Relaxed surfaces of Mg2Mo3O8 (P63mc)

Miller indices refer to the conventional cell with roughly a = 5.8 Å, c = 9.9 Å. A slab's termination, or an adsorbate's site, needn't be the most stable one. Unless it was free, the lattice is the bulk crystal's, which may come from another functional.

A (11-20) slab with O2H added as an adsorbate (1 H, 12 Mg, 18 Mo and 50 O atoms, net moment 1 μB), relaxed in r2SCAN+U with the first 20 atoms held:
81
Lattice="9.9105 0 0 0 9.9839 0 0 0 23.2449" pbc="T T F"
O 7.767 9.377 5.899
O 3.13 0.983 6.097
O 5.001 7.923 6.112
O 0.151 1.784 6.539
Mo 3.96 9.372 6.56
Mo 8.758 0.289 7.137
O 0.625 9.516 7.34
O 7.707 1.916 7.432
Mo 6.896 8.52 7.505
O 5.494 0.049 7.605
Mo 1.801 1.297 7.56
Mg 9.276 3.273 7.626
O 7.773 6.833 7.635
O 2.777 3.105 7.698
O 5.47 5.119 7.672
Mg 4.259 6.629 7.668
Mg 4.634 3.428 7.783
O 0.585 4.788 7.789
O 3.049 8.182 7.825
Mg 9.371 6.085 8.684
Mo 6.817 0.842 8.815
O 7.963 4.304 8.879
O 5.63 7.513 8.891
O 8.241 9.277 8.895
O 0.67 2.393 9.003
O 2.987 5.717 9.029
Mo 1.813 9.062 8.991
O 5.589 2.471 9.121
Mo 6.646 5.755 9.085
O 2.923 0.713 9.153
Mo 1.788 4.163 9.159
O 0.651 7.472 9.328
O 7.917 1.738 10.301
O 5.713 0.171 10.443
Mo 6.818 3.591 10.353
O 0.379 5.008 10.45
O 7.923 6.695 10.366
Mg 4.112 1.584 10.522
O 5.334 4.979 10.483
Mo 1.896 6.365 10.539
Mg 4.955 8.356 10.496
Mg 9.876 1.659 10.632
O 2.96 3.276 10.649
O 2.983 8.23 10.555
Mg 9.053 8.356 10.616
O 0.646 9.829 10.582
O 5.654 2.523 11.712
Mo 6.791 5.687 11.782
O 7.963 4.133 11.858
Mo 1.674 4.284 11.924
O 0.73 7.508 11.941
Mo 6.854 0.945 11.985
O 3.023 5.725 12.039
O 5.705 7.474 12.036
O 7.855 9.227 12.008
Mo 1.852 9.159 12.071
O 0.677 2.567 12.171
Mg 4.381 3.954 12.161
O 3.248 0.642 12.33
O 5.569 5.148 13.14
O 2.873 3.345 13.322
Mg 9.17 3.39 13.305
O 7.91 6.594 13.309
Mg 4.333 6.688 13.318
O 0.723 0.19 13.437
O 8.103 1.689 13.362
O 0.498 4.91 13.367
Mg 9.804 6.705 13.476
O 2.986 8.172 13.453
Mo 6.955 8.246 13.539
O 5.921 0.151 13.568
Mo 1.975 1.689 13.754
Mo 4.145 9.594 14.104
O 5.308 7.987 14.602
Mo 8.992 0.669 14.739
O 8.697 8.854 14.672
O 0.288 2.095 14.958
O 3.129 0.838 15.103
O 7.939 1.123 16.289
O 9.045 0.59 17.092
H 9.51 1.409 17.335

A (11-20) slab with O2H added as an adsorbate (1 H, 12 Mg, 18 Mo and 50 O atoms, net moment 1 μB), relaxed in r2SCAN+U with the first 20 atoms held:
81
Lattice="9.9105 0 0 0 9.9839 0 0 0 23.2449" pbc="T T F"
O 7.767 9.377 5.899
O 3.13 0.983 6.097
O 5.001 7.923 6.112
O 0.151 1.784 6.539
Mo 3.96 9.372 6.56
Mo 8.758 0.289 7.137
O 0.625 9.516 7.34
O 7.707 1.916 7.432
Mo 6.896 8.52 7.505
O 5.494 0.049 7.605
Mo 1.801 1.297 7.56
Mg 9.276 3.273 7.626
O 7.773 6.833 7.635
O 2.777 3.105 7.698
O 5.47 5.119 7.672
Mg 4.259 6.629 7.668
Mg 4.634 3.428 7.783
O 0.585 4.788 7.789
O 3.049 8.182 7.825
Mg 9.371 6.085 8.684
Mo 6.82 0.841 8.816
O 7.967 4.309 8.871
O 5.625 7.511 8.897
O 8.243 9.283 8.9
O 0.672 2.395 9.006
O 2.978 5.73 9.041
Mo 1.801 9.073 8.984
O 2.932 0.718 9.143
O 5.595 2.473 9.126
Mo 6.646 5.756 9.08
Mo 1.79 4.165 9.155
O 0.656 7.464 9.294
O 7.941 1.732 10.29
Mo 6.83 3.584 10.343
O 5.719 0.175 10.446
O 7.916 6.697 10.361
O 0.378 5.002 10.45
O 5.337 4.968 10.473
Mg 4.941 8.368 10.492
Mg 0.006 1.636 10.639
Mg 4.1 1.569 10.551
Mo 1.869 6.384 10.553
O 2.947 8.273 10.597
Mg 9.08 8.346 10.615
O 0.688 9.803 10.569
O 2.961 3.288 10.662
O 5.679 2.52 11.724
Mo 6.794 5.679 11.771
O 7.971 4.135 11.853
Mo 1.674 4.308 11.936
O 0.646 7.485 11.902
Mo 6.886 0.961 11.984
O 3.012 5.754 12.049
O 5.705 7.48 12.031
O 7.859 9.255 11.994
Mg 4.389 3.964 12.129
Mo 1.863 9.122 12.144
O 0.695 2.572 12.186
O 3.312 0.707 12.4
O 5.566 5.148 13.13
O 2.903 3.387 13.342
Mg 9.173 3.392 13.298
O 7.89 6.578 13.29
Mg 4.354 6.692 13.325
O 0.788 0.173 13.365
O 8.127 1.692 13.38
O 0.49 4.918 13.382
O 3.039 8.211 13.438
Mg 9.778 6.723 13.481
Mo 6.969 8.245 13.521
O 6.008 0.185 13.617
Mo 2.034 1.74 13.759
Mo 4.216 9.644 14.099
O 5.338 8.011 14.603
O 8.778 8.784 14.577
Mo 9.035 0.62 14.711
O 0.318 2.031 14.968
O 3.152 0.848 15.107
O 7.973 0.963 16.278
O 9.112 0.417 17.022
H 9.568 1.232 17.298

A (11-20) slab with O2H added as an adsorbate (1 H, 12 Mg, 18 Mo and 50 O atoms, net moment 3 μB), relaxed in r2SCAN+U with the first 20 atoms held:
81
Lattice="9.9105 0 0 0 9.9839 0 0 0 23.2449" pbc="T T F"
O 7.767 9.377 5.899
O 3.13 0.983 6.097
O 5.001 7.923 6.112
O 0.151 1.784 6.539
Mo 3.96 9.372 6.56
Mo 8.758 0.289 7.137
O 0.625 9.516 7.34
O 7.707 1.916 7.432
Mo 6.896 8.52 7.505
O 5.494 0.049 7.605
Mo 1.801 1.297 7.56
Mg 9.276 3.273 7.626
O 7.773 6.833 7.635
O 2.777 3.105 7.698
O 5.47 5.119 7.672
Mg 4.259 6.629 7.668
Mg 4.634 3.428 7.783
O 0.585 4.788 7.789
O 3.049 8.182 7.825
Mg 9.371 6.085 8.684
Mo 6.82 0.84 8.812
O 7.964 4.303 8.873
O 5.625 7.509 8.898
O 8.244 9.282 8.898
O 0.675 2.397 9.001
O 2.984 5.728 9.037
Mo 1.803 9.073 8.987
O 2.931 0.717 9.147
O 5.592 2.469 9.123
Mo 6.645 5.752 9.084
Mo 1.792 4.173 9.155
O 0.657 7.465 9.294
O 7.939 1.724 10.293
Mo 6.829 3.579 10.349
O 5.712 0.173 10.445
O 0.374 5.005 10.444
O 7.92 6.689 10.359
O 5.335 4.961 10.473
Mo 1.868 6.381 10.549
Mg 4.937 8.363 10.493
Mg 0.003 1.629 10.625
Mg 4.093 1.571 10.551
O 2.942 8.277 10.601
Mg 9.079 8.342 10.62
O 0.689 9.797 10.576
O 2.954 3.286 10.662
O 5.669 2.518 11.715
Mo 6.795 5.674 11.767
O 7.968 4.125 11.862
Mo 1.666 4.312 11.93
O 0.66 7.473 11.906
Mo 6.87 0.947 11.976
O 3.014 5.747 12.041
O 5.699 7.473 12.03
O 7.841 9.218 11.991
Mg 4.384 3.96 12.13
O 0.685 2.569 12.167
Mo 1.856 9.123 12.156
O 3.297 0.719 12.424
O 5.569 5.137 13.131
O 2.891 3.392 13.341
Mg 9.173 3.362 13.314
O 7.894 6.577 13.278
Mg 4.358 6.677 13.324
O 0.764 0.163 13.367
O 8.128 1.646 13.358
O 0.485 4.904 13.377
O 3.026 8.178 13.45
Mg 9.778 6.709 13.478
Mo 6.961 8.236 13.532
O 5.958 0.176 13.591
Mo 1.99 1.765 13.747
Mo 4.195 9.623 14.094
O 5.376 7.994 14.615
O 8.796 8.742 14.58
Mo 9.02 0.577 14.698
O 0.267 2.049 14.938
O 3.104 0.82 15.061
O 7.976 0.945 16.279
O 9.167 0.437 16.975
H 9.628 1.266 17.203

A (11-20) slab with O2H added as an adsorbate (1 H, 12 Mg, 18 Mo and 50 O atoms, net moment 1 μB), relaxed in r2SCAN+U with the first 20 atoms held:
81
Lattice="9.9105 0 0 0 9.9839 0 0 0 23.2449" pbc="T T F"
O 7.767 9.377 5.899
O 3.13 0.983 6.097
O 5.001 7.923 6.112
O 0.151 1.784 6.539
Mo 3.96 9.372 6.56
Mo 8.758 0.289 7.137
O 0.625 9.516 7.34
O 7.707 1.916 7.432
Mo 6.896 8.52 7.505
O 5.494 0.049 7.605
Mo 1.801 1.297 7.56
Mg 9.276 3.273 7.626
O 7.773 6.833 7.635
O 2.777 3.105 7.698
O 5.47 5.119 7.672
Mg 4.259 6.629 7.668
Mg 4.634 3.428 7.783
O 0.585 4.788 7.789
O 3.049 8.182 7.825
Mg 9.371 6.085 8.684
Mo 6.815 0.839 8.823
O 7.971 4.299 8.877
O 5.629 7.507 8.889
O 8.244 9.284 8.9
O 0.669 2.397 9.004
O 2.982 5.724 9.018
Mo 1.809 9.071 8.992
O 2.92 0.72 9.15
O 5.584 2.467 9.127
Mo 6.649 5.748 9.082
Mo 1.79 4.163 9.157
O 0.64 7.484 9.322
O 7.921 1.716 10.311
Mo 6.833 3.574 10.348
O 5.704 0.177 10.45
O 0.377 5.023 10.437
O 7.919 6.691 10.361
Mg 4.103 1.586 10.516
O 5.334 4.952 10.456
Mo 1.888 6.383 10.524
Mg 4.961 8.359 10.489
Mg 9.889 1.654 10.628
O 2.978 8.257 10.564
Mg 9.057 8.354 10.61
O 0.673 9.824 10.612
O 2.965 3.295 10.66
O 5.659 2.497 11.728
Mo 6.789 5.663 11.766
O 7.964 4.107 11.868
Mo 1.656 4.338 11.93
O 0.705 7.505 11.941
Mo 6.859 0.952 12.027
O 3.021 5.759 12.016
O 5.693 7.463 12.017
O 7.862 9.252 11.985
O 0.689 2.599 12.145
Mg 4.384 3.987 12.09
Mo 1.872 9.104 12.112
O 3.103 0.696 12.374
O 5.557 5.142 13.111
O 0.491 4.969 13.34
O 7.873 6.526 13.261
Mg 4.341 6.692 13.327
O 2.951 3.447 13.373
Mg 9.188 3.376 13.357
O 8.169 1.611 13.451
Mg 9.746 6.781 13.54
O 2.991 8.173 13.478
Mo 6.967 8.212 13.519
O 0.856 0.051 13.644
O 5.987 0.166 13.621
Mo 1.992 1.89 13.752
Mo 4.179 9.625 14.118
O 8.779 8.564 14.517
Mo 9.185 0.426 14.569
O 5.343 7.983 14.597
O 0.36 2.255 14.773
O 3.254 0.91 15.06
O 8.803 0.785 16.355
H 0.153 2.132 16.503
O 9.577 1.607 17.195

A (11-20) slab with O2H added as an adsorbate (1 H, 12 Mg, 18 Mo and 50 O atoms, net moment 1 μB), relaxed in r2SCAN+U with the first 20 atoms held:
81
Lattice="9.9105 0 0 0 9.9839 0 0 0 23.2449" pbc="T T F"
O 7.767 9.377 5.899
O 3.13 0.983 6.097
O 5.001 7.923 6.112
O 0.151 1.784 6.539
Mo 3.96 9.372 6.56
Mo 8.758 0.289 7.137
O 0.625 9.516 7.34
O 7.707 1.916 7.432
Mo 6.896 8.52 7.505
O 5.494 0.049 7.605
Mo 1.801 1.297 7.56
Mg 9.276 3.273 7.626
O 7.773 6.833 7.635
O 2.777 3.105 7.698
O 5.47 5.119 7.672
Mg 4.259 6.629 7.668
Mg 4.634 3.428 7.783
O 0.585 4.788 7.789
O 3.049 8.182 7.825
Mg 9.371 6.085 8.684
Mo 6.818 0.84 8.821
O 7.969 4.299 8.874
O 5.63 7.507 8.892
O 8.246 9.285 8.902
O 0.675 2.395 9.002
O 2.984 5.724 9.024
Mo 1.811 9.075 8.988
O 2.927 0.719 9.149
O 5.586 2.466 9.125
Mo 6.649 5.749 9.08
Mo 1.792 4.168 9.157
O 0.647 7.48 9.327
O 7.927 1.719 10.303
Mo 6.832 3.578 10.346
O 5.704 0.175 10.445
O 0.381 5.019 10.443
O 7.927 6.691 10.354
Mg 4.104 1.592 10.512
O 5.335 4.956 10.459
Mo 1.891 6.383 10.536
Mg 4.958 8.358 10.492
Mg 9.899 1.638 10.624
O 2.975 8.257 10.562
Mg 9.067 8.347 10.619
O 0.697 9.807 10.626
O 2.966 3.294 10.666
O 5.655 2.501 11.723
Mo 6.797 5.675 11.758
O 7.963 4.115 11.863
Mo 1.662 4.331 11.934
Mo 6.854 0.952 12.011
O 3.027 5.756 12.028
O 0.701 7.482 11.957
O 5.725 7.484 12.025
O 7.869 9.25 11.998
O 0.688 2.587 12.143
Mg 4.388 3.984 12.112
Mo 1.876 9.076 12.142
O 3.081 0.694 12.392
O 5.571 5.147 13.117
O 7.875 6.551 13.236
Mg 9.183 3.363 13.344
O 0.488 4.949 13.349
Mg 4.38 6.695 13.325
O 8.136 1.628 13.439
O 2.939 3.435 13.38
O 3.063 8.17 13.483
O 5.964 0.196 13.605
Mg 9.744 6.764 13.553
Mo 6.987 8.235 13.55
O 0.875 0.009 13.697
Mo 1.975 1.869 13.752
Mo 4.182 9.652 14.145
Mo 9.133 0.415 14.544
O 8.792 8.517 14.49
O 5.418 8.026 14.627
O 0.338 2.205 14.764
O 3.312 0.966 15.067
O 8.762 0.722 16.34
H 0.048 2.142 16.454
O 9.454 1.65 17.158

A (11-20) slab with O2H added as an adsorbate (1 H, 12 Mg, 18 Mo and 50 O atoms, net moment 1 μB), relaxed in r2SCAN+U with the first 20 atoms held:
81
Lattice="9.9105 0 0 0 9.9839 0 0 0 23.2449" pbc="T T F"
O 7.767 9.377 5.899
O 3.13 0.983 6.097
O 5.001 7.923 6.112
O 0.151 1.784 6.539
Mo 3.96 9.372 6.56
Mo 8.758 0.289 7.137
O 0.625 9.516 7.34
O 7.707 1.916 7.432
Mo 6.896 8.52 7.505
O 5.494 0.049 7.605
Mo 1.801 1.297 7.56
Mg 9.276 3.273 7.626
O 7.773 6.833 7.635
O 2.777 3.105 7.698
O 5.47 5.119 7.672
Mg 4.259 6.629 7.668
Mg 4.634 3.428 7.783
O 0.585 4.788 7.789
O 3.049 8.182 7.825
Mg 9.371 6.085 8.684
Mo 6.82 0.839 8.814
O 7.962 4.301 8.877
O 5.627 7.51 8.892
O 8.243 9.28 8.898
O 0.671 2.39 9.004
O 2.983 5.718 9.03
Mo 1.802 9.048 9
O 2.933 0.707 9.132
O 5.588 2.468 9.119
Mo 6.645 5.752 9.085
Mo 1.787 4.162 9.16
O 0.635 7.458 9.339
O 7.925 1.731 10.297
O 5.719 0.173 10.44
Mo 6.82 3.579 10.353
O 7.913 6.69 10.368
Mg 4.108 1.575 10.513
O 0.374 5.001 10.452
O 5.332 4.968 10.477
Mo 1.889 6.363 10.541
Mg 4.957 8.358 10.498
Mg 9.881 1.656 10.634
O 2.981 8.225 10.557
Mg 9.049 8.351 10.616
O 0.648 9.826 10.585
O 2.953 3.274 10.655
O 5.652 2.513 11.711
Mo 6.786 5.67 11.783
O 7.961 4.121 11.865
Mo 1.662 4.291 11.935
Mo 6.865 0.954 11.996
O 3.016 5.725 12.043
O 0.725 7.505 11.951
O 5.703 7.465 12.038
O 7.839 9.226 12
Mg 4.371 3.949 12.145
Mo 1.852 9.151 12.075
O 0.673 2.57 12.174
O 3.247 0.639 12.332
O 5.558 5.135 13.136
O 2.871 3.348 13.33
Mg 9.167 3.375 13.322
O 7.893 6.581 13.296
Mg 4.331 6.681 13.319
O 0.723 0.194 13.412
O 8.093 1.671 13.387
O 0.481 4.919 13.371
Mg 9.787 6.727 13.499
O 2.99 8.17 13.458
Mo 6.953 8.237 13.534
O 5.927 0.143 13.569
Mo 1.975 1.698 13.754
Mo 4.149 9.592 14.105
O 5.312 7.982 14.605
O 8.741 8.791 14.605
Mo 9.027 0.62 14.732
O 0.297 2.081 14.943
O 3.119 0.829 15.101
O 8 1.031 16.32
O 9.166 0.479 17.019
H 9.641 1.289 17.274

A (11-20) slab with O2H added as an adsorbate (1 H, 12 Mg, 18 Mo and 50 O atoms, net moment 1 μB), relaxed in r2SCAN+U with the first 20 atoms held:
81
Lattice="9.9105 0 0 0 9.9839 0 0 0 23.2449" pbc="T T F"
O 7.767 9.377 5.899
O 3.13 0.983 6.097
O 5.001 7.923 6.112
O 0.151 1.784 6.539
Mo 3.96 9.372 6.56
Mo 8.758 0.289 7.137
O 0.625 9.516 7.34
O 7.707 1.916 7.432
Mo 6.896 8.52 7.505
O 5.494 0.049 7.605
Mo 1.801 1.297 7.56
Mg 9.276 3.273 7.626
O 7.773 6.833 7.635
O 2.777 3.105 7.698
O 5.47 5.119 7.672
Mg 4.259 6.629 7.668
Mg 4.634 3.428 7.783
O 0.585 4.788 7.789
O 3.049 8.182 7.825
Mg 9.371 6.085 8.684
Mo 6.817 0.839 8.826
O 7.968 4.297 8.874
O 5.629 7.509 8.889
O 8.246 9.276 8.894
O 0.673 2.396 9.002
O 2.983 5.726 9.014
Mo 1.811 9.085 8.977
O 2.935 0.724 9.144
O 5.581 2.462 9.126
Mo 6.649 5.744 9.084
Mo 1.791 4.167 9.156
O 0.64 7.489 9.314
O 7.927 1.717 10.314
Mo 6.83 3.572 10.351
O 0.377 5.029 10.431
O 7.92 6.687 10.357
O 5.711 0.176 10.468
Mg 4.11 1.594 10.516
O 5.335 4.954 10.46
Mo 1.887 6.392 10.514
Mg 4.955 8.358 10.491
Mg 9.895 1.651 10.626
O 2.967 8.269 10.559
Mg 9.061 8.35 10.609
O 0.692 9.821 10.609
O 2.97 3.301 10.659
O 5.656 2.505 11.727
Mo 6.794 5.661 11.768
O 7.967 4.106 11.866
Mo 1.665 4.351 11.92
O 0.704 7.505 11.945
Mo 6.865 0.946 12.034
O 3.025 5.77 12.005
O 5.698 7.461 12.017
O 7.871 9.232 11.988
O 0.705 2.598 12.14
Mg 4.389 3.987 12.101
Mo 1.874 9.101 12.123
O 3.103 0.709 12.375
O 5.564 5.142 13.117
Mg 9.201 3.38 13.348
O 0.493 4.972 13.329
O 7.872 6.521 13.263
Mg 4.349 6.689 13.326
O 8.189 1.615 13.425
O 2.941 3.485 13.379
Mg 9.741 6.779 13.538
O 3.018 8.174 13.458
Mo 6.967 8.212 13.52
O 0.877 0.048 13.68
O 6.016 0.16 13.654
Mo 2.003 1.896 13.73
Mo 4.191 9.629 14.127
O 8.779 8.571 14.524
Mo 9.189 0.428 14.567
O 5.329 7.993 14.598
O 0.378 2.271 14.765
O 3.33 0.952 15.043
O 8.83 0.804 16.351
H 0.222 2.11 16.443
O 9.673 1.59 17.163

A (11-20) slab (12 Mg, 18 Mo and 48 O atoms), relaxed in r2SCAN+U with the first 20 atoms held:
78
Lattice="9.9105 0 0 0 9.9839 0 0 0 23.2449" pbc="T T F"
O 7.767 9.377 5.899
O 3.13 0.983 6.097
O 5.001 7.923 6.112
O 0.151 1.784 6.539
Mo 3.96 9.372 6.56
Mo 8.758 0.289 7.137
O 0.625 9.516 7.34
O 7.707 1.916 7.432
Mo 6.896 8.52 7.505
O 5.494 0.049 7.605
Mo 1.801 1.297 7.56
Mg 9.276 3.273 7.626
O 7.773 6.833 7.635
O 2.777 3.105 7.698
O 5.47 5.119 7.672
Mg 4.259 6.629 7.668
Mg 4.634 3.428 7.783
O 0.585 4.788 7.789
O 3.049 8.182 7.825
Mg 9.371 6.085 8.684
Mo 6.816 0.84 8.815
O 7.963 4.304 8.877
O 5.63 7.511 8.885
O 8.244 9.289 8.912
O 0.667 2.391 8.999
O 2.986 5.709 9.018
Mo 1.812 9.064 8.985
O 2.924 0.713 9.149
O 5.573 2.457 9.13
Mo 6.649 5.757 9.081
Mo 1.786 4.164 9.16
O 0.647 7.477 9.327
O 7.904 1.722 10.316
Mo 6.817 3.592 10.352
O 0.371 5.015 10.442
O 7.914 6.723 10.368
O 5.737 0.138 10.463
Mg 4.075 1.601 10.521
O 5.332 4.983 10.471
Mo 1.891 6.364 10.524
O 3.005 8.207 10.51
Mg 4.971 8.329 10.502
Mg 9.88 1.643 10.616
O 0.687 9.811 10.616
O 2.945 3.292 10.677
Mg 9.076 8.361 10.673
O 5.613 2.525 11.719
O 7.965 4.138 11.846
Mo 6.8 5.688 11.775
O 0.73 7.486 11.949
Mo 6.794 0.978 12.012
Mo 1.642 4.327 11.952
O 3.019 5.741 12.027
O 0.657 2.582 12.149
Mg 4.357 3.988 12.148
O 5.743 7.498 12.055
Mo 1.931 9.077 12.078
O 3.107 0.716 12.345
O 8.053 9.347 12.254
O 5.572 5.148 13.125
O 7.895 6.547 13.267
Mg 4.362 6.677 13.325
O 7.972 1.784 13.365
Mg 9.146 3.387 13.363
O 2.889 3.451 13.412
O 0.469 4.95 13.369
O 3.062 8.153 13.43
Mg 9.764 6.788 13.568
O 0.999 9.915 13.626
O 5.986 0.134 13.652
Mo 1.944 1.829 13.738
Mo 6.947 8.189 13.665
Mo 9.107 0.349 14.065
Mo 4.177 9.615 14.148
O 8.748 8.539 14.641
O 0.224 1.993 14.694
O 5.32 7.966 14.668
O 3.282 0.915 15.052

A (11-20) slab with OH added as an adsorbate (1 H, 12 Mg, 18 Mo and 49 O atoms, net moment 1 μB), relaxed in r2SCAN+U with the first 20 atoms held:
80
Lattice="9.9105 0 0 0 9.9839 0 0 0 23.2449" pbc="T T F"
O 7.767 9.377 5.899
O 3.13 0.983 6.097
O 5.001 7.923 6.112
O 0.151 1.784 6.539
Mo 3.96 9.372 6.56
Mo 8.758 0.289 7.137
O 0.625 9.516 7.34
O 7.707 1.916 7.432
Mo 6.896 8.52 7.505
O 5.494 0.049 7.605
Mo 1.801 1.297 7.56
Mg 9.276 3.273 7.626
O 7.773 6.833 7.635
O 2.777 3.105 7.698
O 5.47 5.119 7.672
Mg 4.259 6.629 7.668
Mg 4.634 3.428 7.783
O 0.585 4.788 7.789
O 3.049 8.182 7.825
Mg 9.371 6.085 8.684
Mo 6.808 0.84 8.824
O 7.962 4.295 8.878
O 5.635 7.507 8.886
O 8.243 9.29 8.915
O 0.658 2.392 9
O 2.991 5.713 9.014
Mo 1.804 9.063 8.991
O 2.934 0.713 9.115
O 5.576 2.461 9.131
Mo 6.653 5.756 9.08
Mo 1.783 4.171 9.159
O 0.652 7.465 9.319
O 7.87 1.686 10.381
Mo 6.817 3.587 10.357
O 0.369 5.037 10.426
O 7.934 6.718 10.36
O 5.712 0.137 10.473
Mg 4.048 1.594 10.502
O 5.34 4.983 10.471
Mo 1.899 6.376 10.511
O 3.006 8.225 10.53
Mg 4.965 8.325 10.499
Mg 9.874 1.592 10.592
O 2.977 3.317 10.626
O 0.698 9.773 10.615
Mg 9.094 8.361 10.678
O 5.608 2.52 11.721
O 7.982 4.135 11.829
Mo 6.812 5.682 11.76
Mo 1.672 4.293 11.878
Mo 6.74 0.951 12.048
O 3.02 5.755 12.028
O 0.766 7.504 11.951
O 5.748 7.463 12.025
O 2.91 0.826 12.106
O 0.636 2.58 12.082
Mg 4.377 3.989 12.141
Mo 1.994 9.111 12.139
O 8.003 9.341 12.274
O 5.604 5.129 13.111
O 2.897 3.441 13.338
Mg 9.152 3.36 13.326
O 0.523 4.859 13.348
O 7.964 6.565 13.288
Mg 4.378 6.672 13.292
O 7.911 1.808 13.381
Mg 9.84 6.624 13.425
O 3.225 8.315 13.541
Mo 6.94 8.15 13.643
O 5.768 0.038 13.69
Mo 1.939 1.827 13.653
O 0.973 9.888 13.666
Mo 9.076 0.39 14.104
O 0.233 2.029 14.641
O 5.434 7.656 14.7
Mo 4.283 9.458 14.701
O 3.338 1.025 14.83
O 8.423 8.857 14.923
O 4.159 9.09 16.537
H 4.771 8.389 16.802

A (11-20) slab with OH added as an adsorbate (1 H, 12 Mg, 18 Mo and 49 O atoms, net moment 1 μB), relaxed in r2SCAN+U with the first 20 atoms held:
80
Lattice="9.9105 0 0 0 9.9839 0 0 0 23.2449" pbc="T T F"
O 7.767 9.377 5.899
O 3.13 0.983 6.097
O 5.001 7.923 6.112
O 0.151 1.784 6.539
Mo 3.96 9.372 6.56
Mo 8.758 0.289 7.137
O 0.625 9.516 7.34
O 7.707 1.916 7.432
Mo 6.896 8.52 7.505
O 5.494 0.049 7.605
Mo 1.801 1.297 7.56
Mg 9.276 3.273 7.626
O 7.773 6.833 7.635
O 2.777 3.105 7.698
O 5.47 5.119 7.672
Mg 4.259 6.629 7.668
Mg 4.634 3.428 7.783
O 0.585 4.788 7.789
O 3.049 8.182 7.825
Mg 9.371 6.085 8.684
Mo 6.809 0.84 8.827
O 7.963 4.297 8.88
O 5.635 7.509 8.882
O 8.239 9.282 8.91
O 0.661 2.387 9
O 2.985 5.707 9.018
Mo 1.793 9.03 9.014
O 2.934 0.695 9.101
O 5.577 2.462 9.131
Mo 6.653 5.754 9.081
Mo 1.778 4.163 9.16
O 0.642 7.439 9.335
O 7.87 1.698 10.372
Mo 6.818 3.587 10.359
O 0.361 5.008 10.435
O 7.921 6.717 10.369
O 5.706 0.146 10.478
Mg 4.046 1.586 10.493
O 5.337 4.982 10.469
Mo 1.892 6.348 10.522
O 3.019 8.184 10.531
Mg 4.975 8.33 10.496
Mg 9.864 1.592 10.591
O 2.982 3.305 10.612
O 0.67 9.774 10.607
Mg 9.075 8.361 10.687
O 5.611 2.526 11.721
O 7.975 4.133 11.842
Mo 6.801 5.68 11.771
Mo 1.656 4.246 11.871
O 0.764 7.492 11.945
O 3.006 5.716 12.037
O 5.731 7.464 12.029
O 2.899 0.835 12.107
Mo 6.742 0.96 12.054
O 0.642 2.545 12.095
Mg 4.369 3.99 12.118
Mo 1.992 9.105 12.102
O 7.984 9.334 12.252
O 5.579 5.136 13.111
O 2.886 3.345 13.294
Mg 9.165 3.352 13.329
O 7.962 6.569 13.288
Mg 4.343 6.691 13.289
O 7.919 1.805 13.413
O 0.532 4.839 13.352
Mg 9.84 6.597 13.407
Mo 6.929 8.154 13.632
O 3.129 8.312 13.566
O 0.931 9.973 13.566
O 5.818 0.027 13.673
Mo 1.981 1.754 13.746
Mo 9.063 0.416 14.171
O 0.284 2.042 14.684
O 5.419 7.656 14.701
Mo 4.299 9.412 14.716
O 3.185 1.143 14.925
O 8.415 8.881 14.945
O 4.324 9.317 16.603
H 4.842 8.554 16.895

A (11-20) slab with O added as an adsorbate (12 Mg, 18 Mo and 49 O atoms), relaxed in r2SCAN+U with the first 20 atoms held:
79
Lattice="9.9105 0 0 0 9.9839 0 0 0 23.2449" pbc="T T F"
O 7.767 9.377 5.899
O 3.13 0.983 6.097
O 5.001 7.923 6.112
O 0.151 1.784 6.539
Mo 3.96 9.372 6.56
Mo 8.758 0.289 7.137
O 0.625 9.516 7.34
O 7.707 1.916 7.432
Mo 6.896 8.52 7.505
O 5.494 0.049 7.605
Mo 1.801 1.297 7.56
Mg 9.276 3.273 7.626
O 7.773 6.833 7.635
O 2.777 3.105 7.698
O 5.47 5.119 7.672
Mg 4.259 6.629 7.668
Mg 4.634 3.428 7.783
O 0.585 4.788 7.789
O 3.049 8.182 7.825
Mg 9.371 6.085 8.684
Mo 6.863 0.805 8.776
O 7.962 4.27 8.894
O 5.631 7.502 8.874
Mo 1.869 9.219 8.874
O 8.274 9.259 8.882
O 0.698 2.402 8.978
O 3.019 5.744 9.002
O 3.06 0.749 9.074
O 5.641 2.451 9.085
Mo 6.655 5.731 9.098
Mo 1.804 4.221 9.16
O 0.722 7.516 9.226
O 7.986 6.682 10.3
Mg 4.203 1.664 10.4
O 7.875 1.65 10.352
Mo 6.832 3.572 10.397
O 0.381 5.079 10.404
Mg 4.89 8.401 10.394
O 5.742 0.159 10.464
Mg 9.836 1.584 10.527
O 3.017 3.324 10.536
O 5.347 4.949 10.482
Mo 1.898 6.419 10.484
Mg 9.186 8.327 10.513
O 2.938 8.362 10.554
O 0.796 9.818 10.555
O 5.672 2.477 11.714
Mo 6.812 5.755 11.711
O 8.003 4.216 11.845
Mo 1.727 4.266 11.777
O 8.01 9.247 11.791
O 3.07 0.846 11.864
O 0.766 7.562 11.863
O 5.732 7.573 11.914
O 0.71 2.465 12.035
O 3.044 5.711 11.971
Mo 6.775 0.749 12.081
Mo 1.922 9.253 12.162
Mg 4.431 3.885 12.26
O 8.011 1.811 13.101
O 5.619 5.173 13.092
O 2.799 3.265 13.176
Mg 9.246 3.367 13.221
O 0.535 4.875 13.209
Mg 9.67 6.587 13.167
Mg 4.406 6.673 13.195
O 7.808 6.848 13.155
O 3.035 8.132 13.255
Mo 6.809 8.641 13.32
Mo 1.953 1.462 13.389
O 0.587 9.775 13.458
O 5.551 0.29 13.608
Mo 8.914 0.58 14.303
O 5.27 7.984 14.444
Mo 3.867 9.408 14.467
O 3.264 1.303 14.635
O 0.209 2.031 14.617
O 8.163 8.933 14.758
O 3.263 9.014 15.969
